Relaxed point defects in ZrO2 (P21/c)

Each is one defect in a periodic cell, named by the atoms that it adds and removes. Nearby atoms may have rearranged, and its site needn't be the most stable one. Unless it was free, the lattice is the bulk crystal's, which may come from another functional.

Pt in place of one Zr atom (O96PtZr47), relaxed in r2SCAN:
144
Lattice="-4.2926 10.4509 -5.2517 -4.2926 -10.4509 -5.2517 -6.8782 0 10.5326" pbc="T T T"
Pt -7.598 0.098 -8.715
O -9.213 1.272 -8.062
O -8.691 -1.336 -7.749
O -6.918 -4.329 -7.068
O -6.882 0.905 -7.052
Zr -10.363 -0.217 -6.764
Zr -8.125 2.428 -6.356
Zr -8.09 -2.844 -6.32
O -6.374 -1.714 -6.052
O -6.39 3.497 -6.058
O -4.711 -8.991 -5.57
O -4.539 -3.941 -5.364
O -9.689 1.286 -5.388
O -4.536 1.274 -5.363
O -4.529 6.54 -5.36
O -9.212 -1.262 -5.13
O -7.348 -3.487 -4.418
O -7.36 1.74 -4.449
O -7.35 6.981 -4.422
Zr -5.606 -7.647 -4.184
Zr -5.606 8.106 -4.158
Zr -10.784 -2.401 -4.134
Zr -5.62 -2.39 -4.136
Zr -5.635 2.846 -4.14
Zr -8.537 -5.02 -3.71
Zr -3.399 -5.003 -3.722
Zr -8.542 0.222 -3.722
Zr -3.39 0.231 -3.716
Zr -8.548 5.462 -3.712
Zr -3.396 5.465 -3.719
O -6.818 -6.107 -3.426
O -11.962 -0.881 -3.427
O -6.814 -0.869 -3.431
O -6.825 4.358 -3.43
O -10.122 -3.884 -2.721
O -4.963 -3.879 -2.727
O -10.12 1.342 -2.737
O -4.987 1.358 -2.739
O -4.97 6.608 -2.722
O -4.503 -6.587 -2.507
O -9.633 -1.346 -2.5
O -4.486 -1.34 -2.502
O -9.647 3.881 -2.484
O -4.496 3.903 -2.503
O -7.794 -4.35 -1.793
O -2.638 -4.35 -1.796
O -12.943 0.865 -1.803
O -7.799 0.875 -1.799
O -2.677 0.878 -1.816
O -7.797 6.104 -1.796
Zr -6.068 -5.442 -1.521
Zr -11.216 -0.22 -1.507
Zr -6.064 -0.213 -1.511
Zr -6.067 5.017 -1.509
Zr -8.975 -2.828 -1.085
Zr -3.807 -2.821 -1.083
Zr -8.988 2.394 -1.079
Zr -3.834 2.408 -1.091
Zr -8.989 7.612 -1.078
O -7.253 -6.949 -0.789
O -12.378 -1.756 -0.804
O -7.242 -1.742 -0.799
O -2.059 -1.73 -0.811
O -7.26 3.494 -0.799
O -2.154 3.556 -0.799
O -7.247 8.708 -0.803
O -10.553 -3.96 -0.093
O -5.39 -3.95 -0.101
O -10.561 1.26 -0.091
O -5.41 1.273 -0.104
O -10.559 6.477 -0.087
O -5.387 6.493 -0.095
O -10.071 -6.493 0.134
O -4.916 -6.487 0.126
O -10.056 -1.274 0.134
O -4.911 -1.263 0.131
O -4.936 3.958 0.13
O -10.104 3.931 0.156
O -8.214 -8.72 0.819
O -13.383 -3.462 0.849
O -8.222 -3.496 0.842
O -8.225 1.735 0.834
O -3.082 1.742 0.82
O -8.227 6.955 0.836
O -13.472 1.626 0.883
Zr -6.493 -7.617 1.117
Zr -11.627 -2.419 1.109
Zr -6.49 -2.398 1.122
Zr -6.499 2.835 1.118
Zr -11.717 2.782 1.151
Zr -9.405 0.216 1.538
Zr -4.254 0.224 1.534
Zr -9.428 5.435 1.547
Zr -9.405 -5.021 1.553
O -12.756 -0.876 1.837
O -7.673 -0.873 1.827
O -2.516 -0.879 1.845
O -7.691 4.351 1.833
O -7.691 -6.128 1.86
O -12.854 4.335 1.862
O -10.971 -3.891 2.535
O -5.841 -3.888 2.537
O -10.978 1.328 2.546
O -5.821 1.342 2.522
O -10.991 6.57 2.541
O -10.52 -6.588 2.768
O -10.486 -1.359 2.769
O -5.347 -1.347 2.763
O -10.524 3.87 2.77
O -5.356 3.884 2.757
O -10.507 9.108 2.783
O -3.483 0.89 3.45
O -8.66 -4.381 3.484
O -8.657 0.871 3.467
O -8.672 6.107 3.472
Zr -6.924 -0.221 3.748
Zr -6.931 5.014 3.742
Zr -6.939 -5.481 3.78
Zr -12.075 -5.447 3.762
Zr -12.001 -0.24 3.784
Zr -12.073 5.022 3.764
Zr -9.886 -8.112 4.183
Zr -9.825 -2.851 4.182
Zr -9.836 2.402 4.175
Zr -4.686 2.4 4.162
Zr -9.832 7.648 4.181
O -8.149 -6.999 4.521
O -8.102 -1.75 4.46
O -8.107 3.488 4.453
O -6.253 1.27 5.136
O -10.94 -6.46 5.399
O -10.912 -1.27 5.403
O -5.783 -1.276 5.393
O -10.942 3.979 5.4
O -10.93 9.356 5.453
O -9.084 -3.491 6.105
O -9.092 1.754 6.096
Zr -7.36 -2.384 6.396
Zr -7.354 2.836 6.375
Zr -5.105 0.214 6.783
O -8.541 -0.861 7.087
O -8.545 4.363 7.085
O -6.67 1.323 7.727
Zr -7.782 -0.155 9.021

Pt in place of one Zr atom (O96PtZr47, charge +2), relaxed in r2SCAN:
144
Lattice="-4.2926 10.4509 -5.2517 -4.2926 -10.4509 -5.2517 -6.8782 0 10.5326" pbc="T T T"
Pt -7.698 0.21 -8.902
O -9.227 1.302 -8.016
O -8.696 -1.256 -7.821
O -6.94 0.928 -7.209
O -6.92 -4.348 -7.051
Zr -10.384 -0.222 -6.752
Zr -8.085 -2.825 -6.332
Zr -8.136 2.46 -6.324
O -6.386 -1.679 -6.087
O -6.383 3.485 -6.066
O -4.536 -3.951 -5.369
O -9.691 1.287 -5.382
O -4.542 1.273 -5.371
O -4.525 6.528 -5.359
O -4.487 -9.25 -5.228
O -9.208 -1.262 -5.151
O -7.328 1.701 -4.491
O -7.348 -3.473 -4.445
O -7.358 6.969 -4.425
Zr -5.663 -7.578 -4.14
Zr -10.788 -2.394 -4.137
Zr -5.617 -2.385 -4.141
Zr -5.625 2.844 -4.137
Zr -5.64 8.067 -4.148
Zr -8.563 -4.99 -3.716
Zr -3.388 -5.004 -3.725
Zr -8.54 0.216 -3.725
Zr -3.385 0.224 -3.716
Zr -8.551 5.452 -3.702
Zr -3.394 5.451 -3.714
O -6.824 -6.073 -3.436
O -11.974 -0.873 -3.425
O -6.809 -0.875 -3.432
O -6.818 4.35 -3.43
O -10.128 -3.872 -2.718
O -4.964 -3.873 -2.733
O -10.113 1.345 -2.737
O -4.953 1.356 -2.732
O -4.956 6.629 -2.715
O -4.52 -6.573 -2.499
O -9.634 -1.337 -2.507
O -4.476 -1.34 -2.503
O -9.643 3.885 -2.487
O -4.484 3.902 -2.497
O -2.641 -4.356 -1.804
O -7.797 -4.334 -1.802
O -12.936 0.883 -1.804
O -7.779 0.891 -1.818
O -2.625 0.874 -1.791
O -7.792 6.105 -1.797
Zr -6.081 -5.421 -1.505
Zr -11.204 -0.205 -1.513
Zr -6.06 -0.215 -1.511
Zr -6.065 5.014 -1.503
Zr -8.973 -2.814 -1.084
Zr -3.827 -2.832 -1.092
Zr -8.971 2.398 -1.086
Zr -3.831 2.398 -1.09
Zr -8.989 7.618 -1.084
O -7.252 -6.951 -0.796
O -2.049 -1.764 -0.814
O -12.397 -1.73 -0.783
O -7.245 -1.727 -0.796
O -7.246 3.499 -0.792
O -2.063 3.459 -0.811
O -7.251 8.709 -0.802
O -5.395 -3.951 -0.098
O -10.569 -3.936 -0.086
O -10.547 1.273 -0.095
O -5.394 1.272 -0.099
O -10.557 6.489 -0.093
O -5.388 6.499 -0.098
O -10.073 -6.481 0.138
O -4.913 -6.491 0.13
O -10.072 -1.265 0.133
O -4.907 -1.267 0.129
O -10.088 3.948 0.148
O -4.91 3.961 0.131
O -8.226 -8.712 0.833
O -13.37 -3.489 0.841
O -8.223 -3.487 0.834
O -13.402 1.661 0.838
O -8.217 1.737 0.832
O -3.068 1.742 0.831
O -8.225 6.964 0.833
Zr -6.502 -7.618 1.124
Zr -11.642 -2.432 1.089
Zr -6.493 -2.389 1.122
Zr -6.489 2.836 1.122
Zr -11.642 2.817 1.154
Zr -9.396 0.224 1.533
Zr -4.26 0.221 1.542
Zr -9.408 5.442 1.541
Zr -9.4 -5.006 1.55
O -7.683 -6.109 1.85
O -7.689 -0.879 1.838
O -2.521 -0.882 1.842
O -12.954 -0.824 1.791
O -7.679 4.351 1.837
O -12.842 4.333 1.852
O -10.977 -3.883 2.534
O -5.838 -3.882 2.535
O -10.989 1.339 2.54
O -5.827 1.347 2.539
O -10.984 6.561 2.536
O -10.599 -1.338 2.739
O -10.499 -6.575 2.77
O -5.352 -1.339 2.761
O -10.506 3.874 2.768
O -5.345 3.891 2.758
O -10.507 9.099 2.773
O -8.661 -4.365 3.479
O -8.672 0.866 3.469
O -3.485 0.895 3.456
O -8.653 6.106 3.464
Zr -6.92 5.009 3.746
Zr -6.926 -5.452 3.76
Zr -12.061 -5.444 3.755
Zr -12.029 -0.194 3.774
Zr -6.928 -0.215 3.754
Zr -12.071 5.022 3.757
Zr -9.823 -8.064 4.184
Zr -9.837 -2.838 4.174
Zr -9.823 2.407 4.182
Zr -4.695 2.405 4.176
Zr -9.821 7.615 4.168
O -8.124 -6.992 4.495
O -8.12 -1.74 4.457
O -8.105 3.491 4.468
O -6.271 1.272 5.18
O -10.938 -6.504 5.408
O -10.924 -1.259 5.39
O -5.788 -1.269 5.391
O -10.943 3.971 5.401
O -10.899 9.265 5.425
O -9.09 -3.491 6.091
O -9.093 1.75 6.105
Zr -7.353 -2.406 6.375
Zr -7.354 2.839 6.389
Zr -5.116 0.219 6.803
O -8.539 -0.88 7.094
O -8.541 4.359 7.096
O -6.712 1.347 7.845
Zr -7.792 -0.233 8.988

Pt in place of one Zr atom (O96PtZr47, charge -1, atomic moments summing to 0.9 μB), relaxed in r2SCAN:
144
Lattice="-4.2926 10.4509 -5.2517 -4.2926 -10.4509 -5.2517 -6.8782 0 10.5326" pbc="T T T"
Pt -7.596 0.067 -8.717
O -9.244 1.263 -8.036
O -8.894 -1.487 -7.667
O -6.918 -4.345 -7.071
O -6.861 0.918 -7.053
Zr -10.363 -0.235 -6.766
Zr -8.12 2.398 -6.375
Zr -8.113 -2.87 -6.327
O -6.39 -1.724 -6.066
O -6.389 3.495 -6.069
O -4.69 -9.002 -5.565
O -4.536 -3.939 -5.372
O -9.686 1.273 -5.383
O -4.528 1.27 -5.372
O -4.531 6.522 -5.366
O -9.218 -1.27 -5.098
O -7.359 1.732 -4.452
O -7.352 -3.493 -4.407
O -7.357 6.968 -4.427
Zr -5.586 -7.671 -4.181
Zr -5.633 2.831 -4.154
Zr -10.783 -2.402 -4.127
Zr -5.624 -2.393 -4.148
Zr -5.621 8.084 -4.135
Zr -8.529 -5.03 -3.71
Zr -3.39 -5.002 -3.73
Zr -8.544 0.218 -3.724
Zr -3.385 0.225 -3.725
Zr -3.391 5.448 -3.729
Zr -8.544 5.451 -3.725
O -6.808 -6.118 -3.433
O -11.959 -0.884 -3.421
O -6.813 -0.874 -3.437
O -6.827 4.339 -3.436
O -10.114 -3.887 -2.723
O -4.963 -3.884 -2.738
O -10.117 1.341 -2.74
O -4.984 1.34 -2.749
O -4.974 6.516 -2.746
O -4.483 -6.597 -2.521
O -9.633 -1.349 -2.49
O -4.484 -1.347 -2.511
O -9.634 3.877 -2.506
O -4.492 3.869 -2.512
O -7.789 -4.366 -1.79
O -2.641 -4.35 -1.798
O -12.931 0.865 -1.808
O -7.795 0.869 -1.801
O -2.671 0.869 -1.817
O -7.794 6.096 -1.8
Zr -6.055 -5.453 -1.532
Zr -11.213 -0.224 -1.503
Zr -6.058 -0.218 -1.521
Zr -6.06 5.002 -1.523
Zr -8.969 -2.836 -1.09
Zr -3.808 -2.823 -1.09
Zr -8.983 2.395 -1.089
Zr -3.823 2.398 -1.096
Zr -8.98 7.613 -1.081
O -7.242 -6.965 -0.807
O -12.376 -1.76 -0.806
O -7.238 -1.748 -0.811
O -2.076 -1.728 -0.807
O -7.25 3.48 -0.809
O -2.143 3.542 -0.804
O -7.263 8.71 -0.784
O -10.544 -3.967 -0.098
O -5.393 -3.957 -0.111
O -10.545 1.263 -0.102
O -5.409 1.271 -0.113
O -10.556 6.493 -0.092
O -5.395 6.482 -0.099
O -10.065 -6.497 0.128
O -4.911 -6.495 0.112
O -10.05 -1.277 0.131
O -4.918 -1.266 0.121
O -10.062 3.955 0.131
O -4.928 3.954 0.123
O -8.212 -8.717 0.818
O -8.22 -3.488 0.836
O -8.221 1.737 0.829
O -3.08 1.741 0.82
O -13.397 1.798 0.818
O -8.224 6.952 0.836
O -13.379 -3.47 0.851
Zr -6.486 -7.621 1.106
Zr -11.622 -2.417 1.11
Zr -6.486 -2.398 1.113
Zr -11.696 2.81 1.114
Zr -6.497 2.834 1.112
Zr -9.4 -5.022 1.547
Zr -9.405 0.219 1.536
Zr -4.258 0.224 1.528
Zr -9.423 5.439 1.548
O -7.666 -6.102 1.82
O -12.722 -0.876 1.821
O -7.668 -0.872 1.818
O -2.557 -0.886 1.827
O -12.818 4.387 1.837
O -7.681 4.354 1.827
O -10.968 -3.89 2.532
O -5.826 -3.883 2.522
O -10.964 1.339 2.534
O -5.832 1.346 2.516
O -10.983 6.582 2.541
O -10.506 -6.577 2.76
O -10.463 -1.358 2.768
O -5.351 -1.348 2.759
O -10.505 3.886 2.773
O -5.351 3.88 2.752
O -10.5 9.115 2.784
O -3.503 0.877 3.446
O -8.643 -4.359 3.463
O -8.647 0.873 3.46
O -8.664 6.107 3.474
Zr -6.92 -0.222 3.743
Zr -6.929 5.01 3.74
Zr -12.07 -5.453 3.759
Zr -6.912 -5.456 3.753
Zr -12.019 -0.241 3.763
Zr -12.072 5.018 3.756
Zr -9.842 -8.095 4.196
Zr -9.823 -2.846 4.175
Zr -9.836 2.399 4.166
Zr -4.682 2.394 4.155
Zr -9.84 7.651 4.191
O -8.1 -6.953 4.447
O -8.101 3.484 4.45
O -8.1 -1.741 4.46
O -6.248 1.268 5.132
O -10.937 -6.453 5.392
O -10.921 -1.27 5.393
O -5.779 -1.274 5.392
O -10.937 3.965 5.394
O -10.948 9.292 5.455
O -9.085 -3.478 6.1
O -9.083 1.746 6.09
Zr -7.355 -2.38 6.394
Zr -7.343 2.83 6.375
Zr -5.102 0.215 6.784
O -8.536 -0.864 7.091
O -8.538 4.347 7.086
O -6.664 1.322 7.725
Zr -7.772 -0.167 9.036

Pt in place of one Zr atom (O96PtZr47, charge +1, atomic moments summing to 0.9 μB), relaxed in r2SCAN:
144
Lattice="-4.2926 10.4509 -5.2517 -4.2926 -10.4509 -5.2517 -6.8782 0 10.5326" pbc="T T T"
Pt -7.581 0.106 -8.713
O -9.179 1.253 -8.082
O -8.663 -1.309 -7.755
O -6.915 -4.326 -7.068
O -6.872 0.905 -7.045
Zr -10.375 -0.223 -6.756
Zr -8.085 -2.845 -6.308
Zr -8.121 2.437 -6.339
O -6.37 -1.713 -6.046
O -6.39 3.5 -6.043
O -4.698 -8.984 -5.579
O -4.536 -3.947 -5.362
O -9.684 1.284 -5.394
O -4.534 1.272 -5.353
O -4.524 6.542 -5.356
O -9.21 -1.265 -5.132
O -7.344 -3.491 -4.419
O -7.356 1.738 -4.442
O -7.346 6.977 -4.422
Zr -5.616 -7.644 -4.192
Zr -5.612 8.101 -4.157
Zr -10.78 -2.401 -4.129
Zr -5.616 -2.396 -4.127
Zr -5.633 2.849 -4.128
Zr -8.539 -5.024 -3.708
Zr -3.4 -5.01 -3.719
Zr -8.538 0.217 -3.72
Zr -3.386 0.228 -3.708
Zr -8.549 5.459 -3.707
Zr -3.398 5.461 -3.714
O -6.818 -6.111 -3.425
O -11.967 -0.887 -3.412
O -6.809 -0.874 -3.429
O -6.823 4.361 -3.423
O -10.12 -3.886 -2.718
O -4.957 -3.887 -2.725
O -10.118 1.337 -2.735
O -4.984 1.357 -2.732
O -4.964 6.624 -2.714
O -4.509 -6.603 -2.507
O -9.632 -1.347 -2.499
O -4.482 -1.345 -2.497
O -9.649 3.877 -2.478
O -4.495 3.907 -2.499
O -7.791 -4.353 -1.793
O -2.631 -4.353 -1.799
O -12.951 0.873 -1.779
O -7.796 0.869 -1.796
O -2.67 0.883 -1.818
O -7.796 6.106 -1.793
Zr -6.07 -5.447 -1.516
Zr -11.215 -0.219 -1.507
Zr -6.06 -0.217 -1.507
Zr -6.07 5.017 -1.503
Zr -8.966 -2.829 -1.088
Zr -3.804 -2.825 -1.081
Zr -8.979 2.386 -1.083
Zr -3.839 2.407 -1.09
Zr -8.993 7.609 -1.077
O -7.256 -6.95 -0.781
O -12.386 -1.741 -0.778
O -7.238 -1.745 -0.797
O -2.049 -1.732 -0.807
O -7.26 3.491 -0.798
O -2.155 3.56 -0.792
O -7.251 8.712 -0.795
O -10.553 -3.959 -0.093
O -5.386 -3.953 -0.099
O -10.574 1.261 -0.082
O -5.408 1.27 -0.1
O -10.556 6.472 -0.085
O -5.385 6.492 -0.09
O -10.072 -6.492 0.13
O -4.913 -6.491 0.13
O -10.059 -1.276 0.134
O -4.906 -1.267 0.134
O -4.936 3.955 0.133
O -10.099 3.933 0.164
O -8.215 -8.727 0.824
O -13.37 -3.476 0.847
O -8.219 -3.501 0.841
O -8.233 1.734 0.836
O -3.073 1.731 0.815
O -8.223 6.959 0.836
O -13.52 1.564 0.909
Zr -6.492 -7.624 1.119
Zr -11.609 -2.452 1.098
Zr -6.486 -2.402 1.123
Zr -6.499 2.829 1.119
Zr -11.65 2.817 1.163
Zr -9.395 -5.024 1.549
Zr -9.401 0.207 1.539
Zr -4.255 0.221 1.536
Zr -9.413 5.45 1.55
O -7.677 -0.88 1.832
O -7.688 4.35 1.834
O -7.697 -6.143 1.873
O -12.829 -0.929 1.874
O -2.51 -0.885 1.856
O -12.87 4.287 1.878
O -10.965 -3.902 2.536
O -5.845 -3.893 2.54
O -11 1.317 2.539
O -5.821 1.337 2.523
O -10.989 6.562 2.545
O -10.523 -6.587 2.758
O -10.514 -1.366 2.763
O -5.348 -1.349 2.765
O -10.516 3.867 2.767
O -5.355 3.88 2.757
O -10.508 9.106 2.792
O -3.475 0.895 3.447
O -8.66 -4.388 3.484
O -8.67 0.862 3.468
O -8.661 6.119 3.469
Zr -6.925 5.011 3.737
Zr -6.942 -5.485 3.781
Zr -12.081 -5.443 3.762
Zr -11.986 -0.242 3.815
Zr -6.926 -0.225 3.75
Zr -12.071 5.022 3.771
Zr -9.906 -8.087 4.14
Zr -9.822 -2.858 4.184
Zr -9.833 2.398 4.182
Zr -4.687 2.397 4.164
Zr -9.829 7.645 4.183
O -8.106 -1.755 4.464
O -8.111 3.489 4.451
O -8.155 -7.01 4.551
O -6.254 1.267 5.134
O -10.93 -6.47 5.396
O -10.904 -1.277 5.41
O -5.787 -1.279 5.397
O -10.941 3.978 5.399
O -10.923 9.371 5.468
O -9.076 -3.512 6.103
O -9.091 1.75 6.093
Zr -7.36 -2.389 6.4
Zr -7.358 2.836 6.365
Zr -5.106 0.207 6.784
O -8.539 -0.866 7.091
O -8.548 4.358 7.089
O -6.67 1.326 7.719
Zr -7.782 -0.154 9.021

Ru in place of one Zr atom (O48RuZr23, charge -2), loosely relaxed in r2SCAN:
72
Lattice="6.0163 -5.2254 -5.2712 6.0163 5.2254 -5.2712 3.4307 0 10.5131" pbc="T T T"
O 8.508 0.857 -7.055
Zr 10.291 -0.21 -6.809
Zr 7.347 2.442 -6.366
Zr 7.341 -2.882 -6.334
O 9.073 -1.748 -6.076
O 10.931 1.263 -5.385
O 11.404 -1.265 -5.152
O 6.263 -1.221 -5.151
O 6.255 4.027 -5.186
O 8.052 -3.489 -4.413
O 8.093 1.772 -4.447
Zr 9.754 -2.423 -4.175
Zr 9.862 2.836 -4.182
Zr 6.917 0.249 -3.752
Zr 12.067 0.219 -3.749
O 8.65 -0.839 -3.457
O 10.482 1.348 -2.753
O 5.339 1.352 -2.764
O 5.266 -3.88 -2.728
O 5.841 -1.335 -2.54
O 10.964 -1.343 -2.52
O 5.84 3.835 -2.485
O 2.524 0.862 -1.837
O 7.663 0.872 -1.815
O 12.798 0.869 -1.834
O 7.707 -4.275 -1.666
Zr 4.244 -0.219 -1.557
Zr 9.406 -0.21 -1.534
Zr 14.589 -0.171 -1.54
Zr 6.463 -2.807 -1.127
Zr 6.469 2.384 -1.102
O 3.11 -1.775 -0.865
O 8.22 -1.713 -0.818
O 8.212 3.475 -0.837
O 4.908 1.262 -0.126
O 10.058 1.279 -0.126
O 5.422 -1.253 0.085
O 10.555 -1.251 0.114
O 7.213 -3.442 0.849
O 7.245 1.746 0.815
O 12.379 1.753 0.81
Zr 8.976 -2.396 1.087
Zr 8.976 2.853 1.084
Zr 6.056 0.222 1.518
Zr 11.212 0.231 1.533
O 2.739 -0.896 1.755
O 7.808 -0.851 1.801
O 12.933 -0.876 1.815
Ru 0.995 0.142 1.849
O 7.787 4.363 1.796
O 9.671 -3.904 2.433
O 4.487 1.341 2.497
O 9.635 1.362 2.5
O 10.105 -1.359 2.743
O 5.038 -1.348 2.725
O 10.133 3.889 2.703
O 6.83 0.91 3.419
Zr 3.339 -0.229 3.66
Zr 8.548 -0.216 3.727
Zr 5.638 2.403 4.149
Zr 5.634 -2.821 4.152
O 7.314 -1.674 4.444
O 7.351 3.535 4.436
O 9.041 -3.772 4.93
O 4.08 1.284 5.111
O 9.204 1.306 5.12
O 4.515 -1.256 5.344
O 6.419 1.756 6.049
Zr 8.166 -2.442 6.338
Zr 8.172 2.917 6.328
Zr 5.233 0.231 6.731
O 6.947 -0.877 7.043

Ru in place of one Zr atom (O48RuZr23, charge -4), loosely relaxed in r2SCAN:
72
Lattice="6.0163 -5.2254 -5.2712 6.0163 5.2254 -5.2712 3.4307 0 10.5131" pbc="T T T"
O 8.479 0.85 -7.08
Zr 10.264 -0.231 -6.772
Zr 7.327 2.415 -6.359
Zr 7.368 -2.924 -6.205
O 8.987 -1.649 -5.965
O 10.966 1.228 -5.35
O 6.182 3.859 -5.288
O 6.246 -1.196 -5.179
O 11.396 -1.299 -5.09
O 8.129 1.677 -4.51
Zr 9.79 -2.421 -4.165
Zr 9.837 2.839 -4.164
Zr 4.745 -2.418 -4.133
Zr 6.897 0.233 -3.754
Ru 6.855 -3.964 -3.699
Zr 12.079 0.228 -3.744
O 8.628 -0.892 -3.404
O 5.358 1.341 -2.797
O 10.514 1.348 -2.747
O 5.061 -3.844 -2.593
O 10.958 -1.335 -2.483
O 5.799 -1.219 -2.481
O 5.668 3.792 -2.417
O 2.568 0.967 -1.98
O 7.801 -4.206 -1.893
O 12.863 0.92 -1.866
O 7.727 0.961 -1.872
Zr 4.208 -0.185 -1.521
Zr 9.394 -0.222 -1.524
Zr 14.594 -0.247 -1.538
Zr 6.476 -2.833 -1.215
Zr 6.495 2.415 -1.135
O 3.048 -1.723 -0.814
O 8.179 -1.653 -0.775
O 8.149 3.588 -0.721
O 5.027 1.279 -0.167
O 10.057 1.28 -0.134
O 5.368 -1.258 0.119
O 10.53 -1.269 0.124
O 2.555 1.314 0.499
O 7.296 -3.562 0.754
O 7.314 1.691 0.789
O 12.38 1.717 0.789
Zr 8.984 -2.418 1.1
Zr 8.991 2.851 1.086
Zr 6.085 0.215 1.497
Zr 11.209 0.213 1.538
O 7.776 -0.923 1.824
O 12.873 -0.919 1.835
O 7.749 4.28 1.872
O 2.665 -1.097 1.961
O 9.629 -3.934 2.478
O 4.54 1.327 2.49
O 9.617 1.352 2.498
O 10.096 -1.374 2.736
O 5.072 -1.334 2.749
O 10.152 3.885 2.676
O 6.866 0.923 3.399
Zr 3.351 -0.254 3.635
Zr 8.568 -0.241 3.725
Zr 5.641 2.387 4.145
Zr 5.654 -2.826 4.162
O 7.334 -1.69 4.462
O 7.247 3.599 4.481
O 9.084 -3.914 5.078
O 4.075 1.291 5.124
O 9.189 1.267 5.121
O 4.522 -1.27 5.334
O 6.443 1.718 5.997
Zr 8.161 2.911 6.355
Zr 5.228 0.244 6.735
O 6.914 -0.882 7.083

Ru in place of one Zr atom (O48RuZr23, charge -3, atomic moments summing to 1 μB), loosely relaxed in r2SCAN:
72
Lattice="6.0163 -5.2254 -5.2712 6.0163 5.2254 -5.2712 3.4307 0 10.5131" pbc="T T T"
O 8.474 0.774 -7.046
Zr 10.341 -0.208 -6.83
Zr 7.361 2.352 -6.397
Zr 7.417 -2.917 -6.267
O 9.12 -1.723 -6.069
O 10.933 1.247 -5.31
O 6.206 3.774 -5.224
O 6.266 -1.289 -5.145
O 11.484 -1.251 -5.141
O 8.092 1.773 -4.439
O 8.12 -3.297 -4.306
Zr 9.871 -2.341 -4.177
Zr 9.839 2.855 -4.176
Zr 4.712 -2.452 -4.106
Zr 6.929 0.201 -3.77
Zr 12.091 0.243 -3.717
O 8.715 -0.791 -3.472
O 5.372 1.28 -2.793
O 10.492 1.364 -2.725
O 5.112 -3.753 -2.576
O 5.884 -1.326 -2.535
O 10.997 -1.325 -2.516
O 5.694 3.745 -2.463
O 2.676 0.983 -1.963
O 7.668 0.85 -1.814
O 12.823 0.866 -1.808
O 7.64 -4.367 -1.617
Zr 4.26 -0.23 -1.564
Zr 9.399 -0.221 -1.529
Zr 14.63 -0.222 -1.525
Zr 6.465 -2.87 -1.125
Zr 6.48 2.386 -1.137
O 3.114 -1.813 -0.893
O 8.251 3.429 -0.894
O 8.238 -1.747 -0.834
O 4.919 1.272 -0.135
O 10.048 1.255 -0.123
O 5.409 -1.26 0.091
O 10.559 -1.274 0.107
Ru 1.145 0.226 0.661
O 7.24 1.756 0.819
O 12.334 1.764 0.835
O 7.215 -3.422 0.889
Zr 8.988 -2.417 1.094
Zr 8.985 2.84 1.066
Zr 6.056 0.214 1.511
Zr 11.206 0.199 1.526
O 2.723 -0.757 1.648
O 7.802 -0.86 1.776
O 12.919 -0.88 1.776
O 7.83 4.368 1.791
O 9.677 -3.936 2.477
O 9.617 1.344 2.487
O 4.513 1.37 2.498
O 10.09 -1.396 2.729
O 4.976 -1.347 2.713
O 10.184 3.861 2.693
O 6.827 0.862 3.42
Zr 3.278 -0.172 3.632
Zr 8.553 -0.272 3.723
Zr 5.648 2.382 4.139
Zr 5.62 -2.825 4.157
O 7.334 -1.733 4.43
O 7.328 3.507 4.43
O 9.008 -3.89 5.099
O 9.211 1.206 5.11
O 4.059 1.273 5.119
O 4.52 -1.261 5.338
O 6.41 1.709 6.004
Zr 8.117 2.838 6.372
Zr 5.216 0.212 6.743
O 6.947 -0.888 7.041

Ru in place of one Zr atom (O48RuZr23, charge -1, atomic moments summing to 1 μB), relaxed in r2SCAN:
72
Lattice="6.0163 -5.2254 -5.2712 6.0163 5.2254 -5.2712 3.4307 0 10.5131" pbc="T T T"
O 8.509 0.862 -7.066
Zr 10.257 -0.226 -6.802
Zr 7.325 -2.886 -6.352
Zr 7.333 2.422 -6.37
O 9.055 -1.764 -6.075
O 10.914 1.26 -5.394
O 11.385 -1.284 -5.163
O 6.246 -1.245 -5.152
O 6.257 4.009 -5.17
O 8.081 1.752 -4.451
O 8.048 -3.533 -4.445
Zr 9.748 -2.442 -4.177
Zr 9.821 2.835 -4.179
Zr 12.05 0.201 -3.759
Zr 6.903 0.23 -3.75
O 8.633 -0.865 -3.46
O 10.477 1.341 -2.768
O 5.335 1.354 -2.758
O 5.302 -3.914 -2.746
O 5.827 -1.356 -2.53
O 10.957 -1.351 -2.527
O 5.844 3.866 -2.512
O 12.806 0.878 -1.859
O 7.689 -4.334 -1.839
O 2.521 0.859 -1.839
O 7.661 0.869 -1.822
Zr 4.241 -0.23 -1.546
Zr 9.394 -0.223 -1.542
Zr 14.573 -0.189 -1.548
Zr 6.469 -2.842 -1.132
Zr 6.475 2.39 -1.107
O 3.077 -1.761 -0.835
O 8.212 -1.746 -0.834
O 8.209 3.498 -0.827
O 4.908 1.253 -0.128
O 10.054 1.266 -0.133
O 5.402 -1.279 0.098
O 10.538 -1.27 0.108
O 7.24 -3.515 0.778
O 7.245 1.727 0.797
O 12.378 1.73 0.799
Zr 8.966 -2.405 1.083
Zr 8.967 2.843 1.088
Zr 6.052 0.219 1.506
Zr 11.199 0.215 1.526
Ru 0.934 0.136 1.726
O 2.653 -0.886 1.803
O 7.773 -0.892 1.802
O 12.917 -0.896 1.822
O 7.766 4.336 1.805
O 9.654 -3.906 2.449
O 4.483 1.331 2.499
O 9.624 1.346 2.496
O 10.092 -1.361 2.738
O 4.965 -1.349 2.735
O 10.116 3.88 2.713
O 6.817 0.894 3.413
Zr 3.406 -0.227 3.715
Zr 8.535 -0.227 3.725
Zr 5.637 2.402 4.143
Zr 5.625 -2.843 4.152
O 7.311 -1.699 4.443
O 7.347 3.523 4.441
O 9.07 -3.839 4.995
O 4.061 1.269 5.112
O 9.192 1.289 5.12
O 4.525 -1.268 5.36
O 6.402 1.742 6.044
Zr 8.143 -2.443 6.338
Zr 8.146 2.891 6.336
Zr 5.229 0.221 6.754
O 6.936 -0.893 7.056
